Relaxed crystal structures

Ti2InB2 (P-6m2), relaxed in r2SCAN:
{"group": "P-6m2", "cell": {"a": 3.071, "c": 7.897}, "sites": [["Ti", "2g", 0, 0, 0.1938], ["B", "1c", "1/3", "2/3", 0], ["B", "1e", "2/3", "1/3", 0], ["In", "1d", "1/3", "2/3", 0.5]]}

TiMoB4 (P6/mmm), relaxed in PBEsol:
{"group": "P6/mmm", "cell": {"a": 3.037, "c": 6.352}, "sites": [["Mo", "1a", 0, 0, 0], ["Ti", "1b", 0, 0, 0.5], ["B", "4h", "1/3", "2/3", 0.2558]]}

TiB (Pnma), relaxed in r2SCAN:
{"group": "Pnma", "cell": {"a": 6.102, "b": 3.048, "c": 4.558}, "sites": [["Ti", "4c", 0.1776, 0.25, 0.1226], ["B", "4c", 0.0301, 0.25, 0.5995]]}
